Relaxed structures from a DFT study of an adlayer of C2H4 on Ir(111)

They can include metastable forms and reference structures, such as a clean host or a free molecule. Learned potentials proposed many of the starting structures, and made any amorphous part.

A slab (C2H4Ir96), relaxed in rev-vdW-DF2 with the first 64 atoms held:
102
Lattice="10.9144 0 0 -5.4572 9.4522 0 0 0 27.5" pbc="T T F"
Ir 1.364 0.788 6
Ir 4.093 0.788 6
Ir 6.822 0.788 6
Ir 9.55 0.788 6
Ir 0 3.151 6
Ir 2.729 3.151 6
Ir 5.457 3.151 6
Ir 8.186 3.151 6
Ir -1.364 5.514 6
Ir 1.364 5.514 6
Ir 4.093 5.514 6
Ir 6.822 5.514 6
Ir -2.729 7.877 6
Ir 0 7.877 6
Ir 2.729 7.877 6
Ir 5.457 7.877 6
Ir 0 0 8.228
Ir 2.729 0 8.228
Ir 5.457 0 8.228
Ir 8.186 0 8.228
Ir -1.364 2.363 8.228
Ir 1.364 2.363 8.228
Ir 4.093 2.363 8.228
Ir 6.822 2.363 8.228
Ir -2.729 4.726 8.228
Ir 0 4.726 8.228
Ir 2.729 4.726 8.228
Ir 5.457 4.726 8.228
Ir -4.093 7.089 8.228
Ir -1.364 7.089 8.228
Ir 1.364 7.089 8.228
Ir 4.093 7.089 8.228
Ir 0 1.575 10.456
Ir 2.729 1.575 10.456
Ir 5.457 1.575 10.456
Ir 8.186 1.575 10.456
Ir -1.364 3.938 10.456
Ir 1.364 3.938 10.456
Ir 4.093 3.938 10.456
Ir 6.822 3.938 10.456
Ir -2.729 6.301 10.456
Ir 0 6.301 10.456
Ir 2.729 6.301 10.456
Ir 5.457 6.301 10.456
Ir -4.093 8.665 10.456
Ir -1.364 8.665 10.456
Ir 1.364 8.665 10.456
Ir 4.093 8.665 10.456
Ir 1.364 0.788 12.684
Ir 4.093 0.788 12.684
Ir 6.822 0.788 12.684
Ir 9.55 0.788 12.684
Ir 0 3.151 12.684
Ir 2.729 3.151 12.684
Ir 5.457 3.151 12.684
Ir 8.186 3.151 12.684
Ir -1.364 5.514 12.684
Ir 1.364 5.514 12.684
Ir 4.093 5.514 12.684
Ir 6.822 5.514 12.684
Ir -2.729 7.877 12.684
Ir 0 7.877 12.684
Ir 2.729 7.877 12.684
Ir 5.457 7.877 12.684
Ir 0.009 0.001 14.898
Ir 2.738 0.001 14.922
Ir 4.085 2.345 14.914
Ir -1.354 2.365 14.9
Ir 1.377 2.353 14.915
Ir 6.821 2.357 14.898
Ir -2.717 4.731 14.898
Ir 0.007 4.726 14.909
Ir 2.733 4.717 14.899
Ir 5.46 4.718 14.9
Ir -4.081 7.09 14.897
Ir -1.36 7.101 14.912
Ir 1.363 7.09 14.898
Ir 4.097 7.086 14.896
Ir -0.014 9.443 14.912
Ir 2.728 9.451 14.901
Ir 0.004 1.568 17.079
Ir 5.506 1.589 17.062
Ir 8.206 1.572 17.081
Ir -1.352 3.936 17.083
Ir 1.379 3.939 17.083
Ir 4.106 3.943 17.079
Ir 6.84 3.938 17.082
Ir -2.721 6.293 17.076
Ir 0.018 6.293 17.083
Ir 2.74 6.296 17.081
Ir 5.466 6.289 17.083
Ir -4.12 8.641 17.066
Ir 1.387 8.656 17.081
Ir 4.099 8.656 17.08
Ir 2.749 1.567 17.198
Ir -1.351 8.665 17.196
C 3.059 1.034 19.255
C -1.64 9.196 19.256
H 2.049 0.959 19.679
H 3.606 1.878 19.695
H -2.19 8.351 19.691
H -0.632 9.27 19.686

A slab (C2H4Ir96), relaxed in rev-vdW-DF2 with the first 64 atoms held:
102
Lattice="10.9144 0 0 -5.4572 9.4522 0 0 0 27.5" pbc="T T F"
Ir 1.364 0.788 6
Ir 4.093 0.788 6
Ir 6.822 0.788 6
Ir 9.55 0.788 6
Ir 0 3.151 6
Ir 2.729 3.151 6
Ir 5.457 3.151 6
Ir 8.186 3.151 6
Ir -1.364 5.514 6
Ir 1.364 5.514 6
Ir 4.093 5.514 6
Ir 6.822 5.514 6
Ir -2.729 7.877 6
Ir 0 7.877 6
Ir 2.729 7.877 6
Ir 5.457 7.877 6
Ir 0 0 8.228
Ir 2.729 0 8.228
Ir 5.457 0 8.228
Ir 8.186 0 8.228
Ir -1.364 2.363 8.228
Ir 1.364 2.363 8.228
Ir 4.093 2.363 8.228
Ir 6.822 2.363 8.228
Ir -2.729 4.726 8.228
Ir 0 4.726 8.228
Ir 2.729 4.726 8.228
Ir 5.457 4.726 8.228
Ir -4.093 7.089 8.228
Ir -1.364 7.089 8.228
Ir 1.364 7.089 8.228
Ir 4.093 7.089 8.228
Ir 0 1.575 10.456
Ir 2.729 1.575 10.456
Ir 5.457 1.575 10.456
Ir 8.186 1.575 10.456
Ir -1.364 3.938 10.456
Ir 1.364 3.938 10.456
Ir 4.093 3.938 10.456
Ir 6.822 3.938 10.456
Ir -2.729 6.301 10.456
Ir 0 6.301 10.456
Ir 2.729 6.301 10.456
Ir 5.457 6.301 10.456
Ir -4.093 8.665 10.456
Ir -1.364 8.665 10.456
Ir 1.364 8.665 10.456
Ir 4.093 8.665 10.456
Ir 1.364 0.788 12.684
Ir 4.093 0.788 12.684
Ir 6.822 0.788 12.684
Ir 9.55 0.788 12.684
Ir 0 3.151 12.684
Ir 2.729 3.151 12.684
Ir 5.457 3.151 12.684
Ir 8.186 3.151 12.684
Ir -1.364 5.514 12.684
Ir 1.364 5.514 12.684
Ir 4.093 5.514 12.684
Ir 6.822 5.514 12.684
Ir -2.729 7.877 12.684
Ir 0 7.877 12.684
Ir 2.729 7.877 12.684
Ir 5.457 7.877 12.684
Ir -1.357 2.366 14.9
Ir 1.366 2.364 14.9
Ir 4.097 2.36 14.898
Ir 6.825 2.361 14.898
Ir -2.716 4.727 14.894
Ir 0.009 4.746 14.929
Ir 2.725 4.727 14.895
Ir 5.462 4.722 14.898
Ir -4.084 7.087 14.904
Ir -1.343 7.079 14.925
Ir 1.355 7.077 14.917
Ir 4.09 7.084 14.903
Ir -2.725 9.447 14.9
Ir 0.004 9.441 14.895
Ir 2.728 9.443 14.901
Ir -5.454 9.45 14.896
Ir 0.011 1.565 17.081
Ir 2.742 1.567 17.082
Ir 5.47 1.571 17.08
Ir 8.197 1.566 17.086
Ir -1.366 3.909 17.068
Ir 1.394 3.91 17.077
Ir 4.106 3.929 17.083
Ir 6.831 3.928 17.08
Ir -2.743 6.296 17.07
Ir 2.764 6.287 17.07
Ir 5.468 6.292 17.082
Ir -4.088 8.66 17.082
Ir -1.361 8.681 17.076
Ir 1.375 8.679 17.067
Ir 4.107 8.657 17.08
Ir 0.008 6.291 17.347
C -0.599 5.966 19.419
C 0.657 6.629 19.41
H -0.644 4.902 19.665
H 1.564 6.067 19.651
H -1.501 6.528 19.67
H 0.706 7.694 19.651

A slab (C4H8Ir96), relaxed in rev-vdW-DF2 with the first 64 atoms held:
108
Lattice="10.9144 0 0 -5.4572 9.4522 0 0 0 27.5" pbc="T T F"
Ir 1.364 0.788 6
Ir 4.093 0.788 6
Ir 6.822 0.788 6
Ir 9.55 0.788 6
Ir 0 3.151 6
Ir 2.729 3.151 6
Ir 5.457 3.151 6
Ir 8.186 3.151 6
Ir -1.364 5.514 6
Ir 1.364 5.514 6
Ir 4.093 5.514 6
Ir 6.822 5.514 6
Ir -2.729 7.877 6
Ir 0 7.877 6
Ir 2.729 7.877 6
Ir 5.457 7.877 6
Ir 0 0 8.228
Ir 2.729 0 8.228
Ir 5.457 0 8.228
Ir 8.186 0 8.228
Ir -1.364 2.363 8.228
Ir 1.364 2.363 8.228
Ir 4.093 2.363 8.228
Ir 6.822 2.363 8.228
Ir -2.729 4.726 8.228
Ir 0 4.726 8.228
Ir 2.729 4.726 8.228
Ir 5.457 4.726 8.228
Ir -4.093 7.089 8.228
Ir -1.364 7.089 8.228
Ir 1.364 7.089 8.228
Ir 4.093 7.089 8.228
Ir 0 1.575 10.456
Ir 2.729 1.575 10.456
Ir 5.457 1.575 10.456
Ir 8.186 1.575 10.456
Ir -1.364 3.938 10.456
Ir 1.364 3.938 10.456
Ir 4.093 3.938 10.456
Ir 6.822 3.938 10.456
Ir -2.729 6.301 10.456
Ir 0 6.301 10.456
Ir 2.729 6.301 10.456
Ir 5.457 6.301 10.456
Ir -4.093 8.665 10.456
Ir -1.364 8.665 10.456
Ir 1.364 8.665 10.456
Ir 4.093 8.665 10.456
Ir 1.364 0.788 12.684
Ir 4.093 0.788 12.684
Ir 6.822 0.788 12.684
Ir 9.55 0.788 12.684
Ir 0 3.151 12.684
Ir 2.729 3.151 12.684
Ir 5.457 3.151 12.684
Ir 8.186 3.151 12.684
Ir -1.364 5.514 12.684
Ir 1.364 5.514 12.684
Ir 4.093 5.514 12.684
Ir 6.822 5.514 12.684
Ir -2.729 7.877 12.684
Ir 0 7.877 12.684
Ir 2.729 7.877 12.684
Ir 5.457 7.877 12.684
Ir 0.008 0.004 14.893
Ir 2.74 0.016 14.91
Ir 5.464 0.018 14.909
Ir 8.186 0.015 14.906
Ir 1.374 2.361 14.927
Ir 4.09 2.35 14.932
Ir 6.823 2.355 14.921
Ir 9.547 2.357 14.906
Ir -2.718 4.72 14.893
Ir 0.011 4.707 14.911
Ir 2.721 4.7 14.911
Ir 5.455 4.714 14.894
Ir -4.081 7.094 14.893
Ir -1.353 7.093 14.907
Ir 1.37 7.085 14.895
Ir 4.094 7.084 14.899
Ir -0.024 1.545 17.064
Ir -1.363 3.936 17.069
Ir 4.136 3.961 17.061
Ir 6.838 3.978 17.062
Ir -2.712 6.304 17.081
Ir 0.011 6.293 17.081
Ir 2.745 6.297 17.076
Ir 5.474 6.306 17.078
Ir 1.376 8.617 17.058
Ir 4.109 8.643 17.079
Ir -4.085 8.654 17.072
Ir -1.353 8.651 17.079
Ir 2.73 1.569 17.198
Ir 5.49 1.562 17.186
Ir 8.195 1.562 17.195
Ir 1.381 3.931 17.193
C 6.097 1.571 19.245
C 7.593 1.538 19.253
C 2.408 2.096 19.254
C 1.676 3.401 19.251
H 8.019 0.621 19.681
H 5.624 0.687 19.695
H 1.833 1.261 19.677
H 3.407 2.146 19.706
H 8.059 2.429 19.696
H 5.678 2.498 19.663
H 0.664 3.349 19.675
H 2.239 4.234 19.693

A slab (C4H8Ir96), relaxed in rev-vdW-DF2 with the first 64 atoms held:
108
Lattice="10.9144 0 0 -5.4572 9.4522 0 0 0 27.5" pbc="T T F"
Ir 1.364 0.788 6
Ir 4.093 0.788 6
Ir 6.822 0.788 6
Ir 9.55 0.788 6
Ir 0 3.151 6
Ir 2.729 3.151 6
Ir 5.457 3.151 6
Ir 8.186 3.151 6
Ir -1.364 5.514 6
Ir 1.364 5.514 6
Ir 4.093 5.514 6
Ir 6.822 5.514 6
Ir -2.729 7.877 6
Ir 0 7.877 6
Ir 2.729 7.877 6
Ir 5.457 7.877 6
Ir 0 0 8.228
Ir 2.729 0 8.228
Ir 5.457 0 8.228
Ir 8.186 0 8.228
Ir -1.364 2.363 8.228
Ir 1.364 2.363 8.228
Ir 4.093 2.363 8.228
Ir 6.822 2.363 8.228
Ir -2.729 4.726 8.228
Ir 0 4.726 8.228
Ir 2.729 4.726 8.228
Ir 5.457 4.726 8.228
Ir -4.093 7.089 8.228
Ir -1.364 7.089 8.228
Ir 1.364 7.089 8.228
Ir 4.093 7.089 8.228
Ir 0 1.575 10.456
Ir 2.729 1.575 10.456
Ir 5.457 1.575 10.456
Ir 8.186 1.575 10.456
Ir -1.364 3.938 10.456
Ir 1.364 3.938 10.456
Ir 4.093 3.938 10.456
Ir 6.822 3.938 10.456
Ir -2.729 6.301 10.456
Ir 0 6.301 10.456
Ir 2.729 6.301 10.456
Ir 5.457 6.301 10.456
Ir -4.093 8.665 10.456
Ir -1.364 8.665 10.456
Ir 1.364 8.665 10.456
Ir 4.093 8.665 10.456
Ir 1.364 0.788 12.684
Ir 4.093 0.788 12.684
Ir 6.822 0.788 12.684
Ir 9.55 0.788 12.684
Ir 0 3.151 12.684
Ir 2.729 3.151 12.684
Ir 5.457 3.151 12.684
Ir 8.186 3.151 12.684
Ir -1.364 5.514 12.684
Ir 1.364 5.514 12.684
Ir 4.093 5.514 12.684
Ir 6.822 5.514 12.684
Ir -2.729 7.877 12.684
Ir 0 7.877 12.684
Ir 2.729 7.877 12.684
Ir 5.457 7.877 12.684
Ir 0.007 0.006 14.889
Ir 2.74 0.017 14.913
Ir 5.462 0.021 14.908
Ir 8.186 0.017 14.906
Ir 1.383 2.347 14.929
Ir 6.822 2.355 14.92
Ir 9.544 2.357 14.906
Ir 0.005 4.712 14.897
Ir 2.734 4.707 14.892
Ir 5.456 4.713 14.894
Ir 8.187 4.716 14.888
Ir -4.085 7.095 14.895
Ir -1.357 7.099 14.899
Ir 1.371 7.094 14.893
Ir 4.094 7.091 14.897
Ir 4.093 2.341 14.953
Ir -0.014 1.561 17.07
Ir -1.36 3.943 17.071
Ir 1.357 3.955 17.066
Ir 4.112 3.964 17.066
Ir 6.831 3.977 17.062
Ir -2.711 6.299 17.077
Ir 0.009 6.29 17.08
Ir 2.743 6.291 17.076
Ir 5.468 6.302 17.081
Ir -4.1 8.646 17.061
Ir -1.343 8.637 17.066
Ir 1.376 8.619 17.059
Ir 4.109 8.646 17.076
Ir 5.512 1.56 17.186
Ir 8.206 1.564 17.19
Ir 2.718 1.574 17.34
C 6.137 1.569 19.244
C 7.634 1.558 19.25
C 2.674 0.824 19.394
C 2.639 2.244 19.409
H 1.762 0.261 19.61
H 1.7 2.754 19.641
H 3.595 0.3 19.66
H 5.695 0.674 19.704
H 8.073 0.65 19.686
H 5.71 2.486 19.675
H 8.089 2.459 19.685
H 3.534 2.805 19.684

A slab (C4H8Ir96), relaxed in rev-vdW-DF2 with the first 64 atoms held:
108
Lattice="10.9144 0 0 -5.4572 9.4522 0 0 0 27.5" pbc="T T F"
Ir 1.364 0.788 6
Ir 4.093 0.788 6
Ir 6.822 0.788 6
Ir 9.55 0.788 6
Ir 0 3.151 6
Ir 2.729 3.151 6
Ir 5.457 3.151 6
Ir 8.186 3.151 6
Ir -1.364 5.514 6
Ir 1.364 5.514 6
Ir 4.093 5.514 6
Ir 6.822 5.514 6
Ir -2.729 7.877 6
Ir 0 7.877 6
Ir 2.729 7.877 6
Ir 5.457 7.877 6
Ir 0 0 8.228
Ir 2.729 0 8.228
Ir 5.457 0 8.228
Ir 8.186 0 8.228
Ir -1.364 2.363 8.228
Ir 1.364 2.363 8.228
Ir 4.093 2.363 8.228
Ir 6.822 2.363 8.228
Ir -2.729 4.726 8.228
Ir 0 4.726 8.228
Ir 2.729 4.726 8.228
Ir 5.457 4.726 8.228
Ir -4.093 7.089 8.228
Ir -1.364 7.089 8.228
Ir 1.364 7.089 8.228
Ir 4.093 7.089 8.228
Ir 0 1.575 10.456
Ir 2.729 1.575 10.456
Ir 5.457 1.575 10.456
Ir 8.186 1.575 10.456
Ir -1.364 3.938 10.456
Ir 1.364 3.938 10.456
Ir 4.093 3.938 10.456
Ir 6.822 3.938 10.456
Ir -2.729 6.301 10.456
Ir 0 6.301 10.456
Ir 2.729 6.301 10.456
Ir 5.457 6.301 10.456
Ir -4.093 8.665 10.456
Ir -1.364 8.665 10.456
Ir 1.364 8.665 10.456
Ir 4.093 8.665 10.456
Ir 1.364 0.788 12.684
Ir 4.093 0.788 12.684
Ir 6.822 0.788 12.684
Ir 9.55 0.788 12.684
Ir 0 3.151 12.684
Ir 2.729 3.151 12.684
Ir 5.457 3.151 12.684
Ir 8.186 3.151 12.684
Ir -1.364 5.514 12.684
Ir 1.364 5.514 12.684
Ir 4.093 5.514 12.684
Ir 6.822 5.514 12.684
Ir -2.729 7.877 12.684
Ir 0 7.877 12.684
Ir 2.729 7.877 12.684
Ir 5.457 7.877 12.684
Ir -1.354 2.366 14.894
Ir 1.381 2.356 14.911
Ir 4.086 2.35 14.908
Ir 6.818 2.361 14.896
Ir -2.721 4.733 14.894
Ir 0.013 4.729 14.905
Ir 2.741 4.734 14.91
Ir 5.458 4.737 14.908
Ir -1.361 7.098 14.916
Ir 1.373 7.086 14.911
Ir 4.095 7.079 14.915
Ir 6.82 7.082 14.905
Ir -5.447 9.445 14.892
Ir -2.721 9.444 14.917
Ir -0.015 9.436 14.909
Ir 2.727 9.445 14.896
Ir 0.006 1.574 17.076
Ir 5.505 1.581 17.058
Ir 8.203 1.578 17.075
Ir -1.354 3.936 17.079
Ir 1.371 3.93 17.077
Ir 4.105 3.901 17.058
Ir 6.846 3.93 17.077
Ir -2.718 6.289 17.073
Ir 0.013 6.289 17.08
Ir -4.123 8.647 17.059
Ir 1.382 8.664 17.074
Ir 4.094 8.699 17.06
Ir 2.745 1.558 17.199
Ir 2.744 6.287 17.197
Ir 5.462 6.286 17.201
Ir -1.356 8.662 17.195
C 3.055 1.025 19.255
C 3.357 6.279 19.253
C 4.854 6.274 19.256
C -1.651 9.182 19.255
H 2.045 0.957 19.683
H 3.61 1.863 19.697
H 2.902 5.382 19.695
H 5.298 5.368 19.691
H 2.914 7.19 19.68
H 5.303 7.176 19.694
H -2.207 8.339 19.687
H -0.645 9.249 19.69

A slab (C4H8Ir96), relaxed in rev-vdW-DF2 with the first 64 atoms held:
108
Lattice="10.9144 0 0 -5.4572 9.4522 0 0 0 27.5" pbc="T T F"
Ir 1.364 0.788 6
Ir 4.093 0.788 6
Ir 6.822 0.788 6
Ir 9.55 0.788 6
Ir 0 3.151 6
Ir 2.729 3.151 6
Ir 5.457 3.151 6
Ir 8.186 3.151 6
Ir -1.364 5.514 6
Ir 1.364 5.514 6
Ir 4.093 5.514 6
Ir 6.822 5.514 6
Ir -2.729 7.877 6
Ir 0 7.877 6
Ir 2.729 7.877 6
Ir 5.457 7.877 6
Ir 0 0 8.228
Ir 2.729 0 8.228
Ir 5.457 0 8.228
Ir 8.186 0 8.228
Ir -1.364 2.363 8.228
Ir 1.364 2.363 8.228
Ir 4.093 2.363 8.228
Ir 6.822 2.363 8.228
Ir -2.729 4.726 8.228
Ir 0 4.726 8.228
Ir 2.729 4.726 8.228
Ir 5.457 4.726 8.228
Ir -4.093 7.089 8.228
Ir -1.364 7.089 8.228
Ir 1.364 7.089 8.228
Ir 4.093 7.089 8.228
Ir 0 1.575 10.456
Ir 2.729 1.575 10.456
Ir 5.457 1.575 10.456
Ir 8.186 1.575 10.456
Ir -1.364 3.938 10.456
Ir 1.364 3.938 10.456
Ir 4.093 3.938 10.456
Ir 6.822 3.938 10.456
Ir -2.729 6.301 10.456
Ir 0 6.301 10.456
Ir 2.729 6.301 10.456
Ir 5.457 6.301 10.456
Ir -4.093 8.665 10.456
Ir -1.364 8.665 10.456
Ir 1.364 8.665 10.456
Ir 4.093 8.665 10.456
Ir 1.364 0.788 12.684
Ir 4.093 0.788 12.684
Ir 6.822 0.788 12.684
Ir 9.55 0.788 12.684
Ir 0 3.151 12.684
Ir 2.729 3.151 12.684
Ir 5.457 3.151 12.684
Ir 8.186 3.151 12.684
Ir -1.364 5.514 12.684
Ir 1.364 5.514 12.684
Ir 4.093 5.514 12.684
Ir 6.822 5.514 12.684
Ir -2.729 7.877 12.684
Ir 0 7.877 12.684
Ir 2.729 7.877 12.684
Ir 5.457 7.877 12.684
Ir -1.35 2.36 14.896
Ir 1.371 2.366 14.906
Ir 4.091 2.358 14.894
Ir 6.823 2.36 14.887
Ir -2.723 4.733 14.897
Ir 0.009 4.728 14.918
Ir 2.715 4.716 14.906
Ir 5.46 4.728 14.897
Ir -4.084 7.111 14.922
Ir -1.36 7.084 14.906
Ir 1.356 7.071 14.909
Ir 4.101 7.085 14.892
Ir -5.435 9.449 14.91
Ir -2.742 9.441 14.932
Ir -0.002 9.442 14.899
Ir 2.737 9.444 14.899
Ir 0.001 1.589 17.06
Ir 2.754 1.591 17.073
Ir 5.474 1.571 17.076
Ir 8.19 1.566 17.081
Ir -1.39 3.912 17.062
Ir 4.116 3.93 17.083
Ir 6.828 3.925 17.075
Ir -2.711 6.268 17.064
Ir 2.774 6.311 17.057
Ir 5.461 6.282 17.069
Ir -1.32 8.667 17.069
Ir 1.382 8.667 17.076
Ir 4.09 8.657 17.065
Ir 1.379 3.942 17.194
Ir 0.021 6.294 17.199
Ir -4.074 8.66 17.342
C 1.083 4.468 19.253
C 0.332 5.764 19.253
C -3.482 8.28 19.407
C -4.682 9.042 19.405
H 5.284 8.556 19.648
H 0.813 0.654 19.651
H 0.521 3.631 19.691
H 2.089 4.534 19.69
H -0.676 5.693 19.687
H 0.887 6.604 19.693
H -3.523 7.216 19.655
H -2.536 8.768 19.656

A slab (C6H12Ir96), relaxed in rev-vdW-DF2 with the first 64 atoms held:
114
Lattice="10.9144 0 0 -5.4572 9.4522 0 0 0 27.5" pbc="T T F"
Ir 1.364 0.788 6
Ir 4.093 0.788 6
Ir 6.822 0.788 6
Ir 9.55 0.788 6
Ir 0 3.151 6
Ir 2.729 3.151 6
Ir 5.457 3.151 6
Ir 8.186 3.151 6
Ir -1.364 5.514 6
Ir 1.364 5.514 6
Ir 4.093 5.514 6
Ir 6.822 5.514 6
Ir -2.729 7.877 6
Ir 0 7.877 6
Ir 2.729 7.877 6
Ir 5.457 7.877 6
Ir 0 0 8.228
Ir 2.729 0 8.228
Ir 5.457 0 8.228
Ir 8.186 0 8.228
Ir -1.364 2.363 8.228
Ir 1.364 2.363 8.228
Ir 4.093 2.363 8.228
Ir 6.822 2.363 8.228
Ir -2.729 4.726 8.228
Ir 0 4.726 8.228
Ir 2.729 4.726 8.228
Ir 5.457 4.726 8.228
Ir -4.093 7.089 8.228
Ir -1.364 7.089 8.228
Ir 1.364 7.089 8.228
Ir 4.093 7.089 8.228
Ir 0 1.575 10.456
Ir 2.729 1.575 10.456
Ir 5.457 1.575 10.456
Ir 8.186 1.575 10.456
Ir -1.364 3.938 10.456
Ir 1.364 3.938 10.456
Ir 4.093 3.938 10.456
Ir 6.822 3.938 10.456
Ir -2.729 6.301 10.456
Ir 0 6.301 10.456
Ir 2.729 6.301 10.456
Ir 5.457 6.301 10.456
Ir -4.093 8.665 10.456
Ir -1.364 8.665 10.456
Ir 1.364 8.665 10.456
Ir 4.093 8.665 10.456
Ir 1.364 0.788 12.684
Ir 4.093 0.788 12.684
Ir 6.822 0.788 12.684
Ir 9.55 0.788 12.684
Ir 0 3.151 12.684
Ir 2.729 3.151 12.684
Ir 5.457 3.151 12.684
Ir 8.186 3.151 12.684
Ir -1.364 5.514 12.684
Ir 1.364 5.514 12.684
Ir 4.093 5.514 12.684
Ir 6.822 5.514 12.684
Ir -2.729 7.877 12.684
Ir 0 7.877 12.684
Ir 2.729 7.877 12.684
Ir 5.457 7.877 12.684
Ir 2.741 0.009 14.903
Ir 5.463 0.009 14.905
Ir 8.185 0.009 14.903
Ir 1.374 2.364 14.921
Ir 4.095 2.353 14.927
Ir 6.822 2.36 14.913
Ir 9.543 2.361 14.903
Ir -2.722 4.74 14.901
Ir 0.006 4.711 14.906
Ir 2.728 4.704 14.907
Ir 5.463 4.732 14.902
Ir -4.082 7.087 14.91
Ir -1.367 7.086 14.913
Ir 1.37 7.083 14.901
Ir 4.104 7.081 14.909
Ir -5.451 9.449 14.887
Ir 6.838 3.938 17.039
Ir -0.027 1.551 17.057
Ir -1.358 3.929 17.063
Ir 4.128 3.956 17.054
Ir 0.014 6.29 17.077
Ir 2.741 6.292 17.072
Ir 1.372 8.617 17.057
Ir -4.093 8.698 17.054
Ir -1.357 8.658 17.069
Ir 4.104 8.652 17.073
Ir 2.733 1.574 17.2
Ir 5.485 1.556 17.185
Ir 8.193 1.557 17.193
Ir 1.38 3.934 17.191
Ir -2.719 6.3 17.201
Ir 5.48 6.299 17.202
C 7.591 1.532 19.25
C 6.093 1.569 19.242
C 1.677 3.41 19.249
C 2.413 2.105 19.252
C -3.323 6.304 19.258
C 6.093 6.299 19.257
H 8.011 0.613 19.681
H 5.62 0.688 19.698
H 1.836 1.273 19.679
H 3.411 2.157 19.708
H 8.061 2.419 19.699
H 5.676 2.496 19.662
H 0.665 3.353 19.675
H 2.237 4.244 19.694
H -2.872 5.407 19.704
H 5.649 5.397 19.703
H -2.88 7.213 19.688
H 5.644 7.204 19.689

A slab (C6H12Ir96), relaxed in rev-vdW-DF2 with the first 64 atoms held:
114
Lattice="10.9144 0 0 -5.4572 9.4522 0 0 0 27.5" pbc="T T F"
Ir 1.364 0.788 6
Ir 4.093 0.788 6
Ir 6.822 0.788 6
Ir 9.55 0.788 6
Ir 0 3.151 6
Ir 2.729 3.151 6
Ir 5.457 3.151 6
Ir 8.186 3.151 6
Ir -1.364 5.514 6
Ir 1.364 5.514 6
Ir 4.093 5.514 6
Ir 6.822 5.514 6
Ir -2.729 7.877 6
Ir 0 7.877 6
Ir 2.729 7.877 6
Ir 5.457 7.877 6
Ir 0 0 8.228
Ir 2.729 0 8.228
Ir 5.457 0 8.228
Ir 8.186 0 8.228
Ir -1.364 2.363 8.228
Ir 1.364 2.363 8.228
Ir 4.093 2.363 8.228
Ir 6.822 2.363 8.228
Ir -2.729 4.726 8.228
Ir 0 4.726 8.228
Ir 2.729 4.726 8.228
Ir 5.457 4.726 8.228
Ir -4.093 7.089 8.228
Ir -1.364 7.089 8.228
Ir 1.364 7.089 8.228
Ir 4.093 7.089 8.228
Ir 0 1.575 10.456
Ir 2.729 1.575 10.456
Ir 5.457 1.575 10.456
Ir 8.186 1.575 10.456
Ir -1.364 3.938 10.456
Ir 1.364 3.938 10.456
Ir 4.093 3.938 10.456
Ir 6.822 3.938 10.456
Ir -2.729 6.301 10.456
Ir 0 6.301 10.456
Ir 2.729 6.301 10.456
Ir 5.457 6.301 10.456
Ir -4.093 8.665 10.456
Ir -1.364 8.665 10.456
Ir 1.364 8.665 10.456
Ir 4.093 8.665 10.456
Ir 1.364 0.788 12.684
Ir 4.093 0.788 12.684
Ir 6.822 0.788 12.684
Ir 9.55 0.788 12.684
Ir 0 3.151 12.684
Ir 2.729 3.151 12.684
Ir 5.457 3.151 12.684
Ir 8.186 3.151 12.684
Ir -1.364 5.514 12.684
Ir 1.364 5.514 12.684
Ir 4.093 5.514 12.684
Ir 6.822 5.514 12.684
Ir -2.729 7.877 12.684
Ir 0 7.877 12.684
Ir 2.729 7.877 12.684
Ir 5.457 7.877 12.684
Ir 5.478 0.001 14.904
Ir -1.356 2.372 14.902
Ir 1.362 2.37 14.901
Ir 4.099 2.361 14.889
Ir 6.831 2.373 14.902
Ir 0.005 4.721 14.916
Ir 2.725 4.726 14.9
Ir 5.463 4.728 14.925
Ir 8.182 4.716 14.924
Ir -1.361 7.08 14.889
Ir 1.383 7.101 14.903
Ir 4.1 7.09 14.925
Ir 6.809 7.068 14.905
Ir -2.73 9.445 14.905
Ir 2.738 9.449 14.922
Ir 5.449 9.441 14.903
Ir 0.008 1.534 17.05
Ir 2.74 1.552 17.076
Ir 5.46 1.575 17.063
Ir 8.191 1.607 17.059
Ir 4.067 3.901 17.057
Ir -2.689 6.326 17.055
Ir 0.007 6.334 17.055
Ir 2.725 6.26 17.051
Ir -4.077 8.655 17.073
Ir -1.355 8.665 17.076
Ir -1.331 3.931 17.185
Ir 1.369 3.918 17.198
Ir 6.824 3.933 17.194
Ir 5.478 6.282 17.178
Ir 1.381 8.659 17.194
Ir 4.093 8.66 17.199
C -0.73 3.937 19.244
C 6.519 4.467 19.248
C 5.749 5.752 19.238
C 0.768 3.888 19.254
C 1.983 8.665 19.251
C 3.481 8.677 19.252
H 6.983 0.116 19.679
H 9.375 0.14 19.679
H 1.183 2.965 19.682
H -1.211 3.062 19.703
H 5.97 3.622 19.686
H 7.519 4.551 19.693
H 1.241 4.771 19.706
H -1.139 4.869 19.661
H 4.734 5.657 19.651
H 6.281 6.598 19.696
H 1.542 7.763 19.698
H 3.936 7.788 19.709
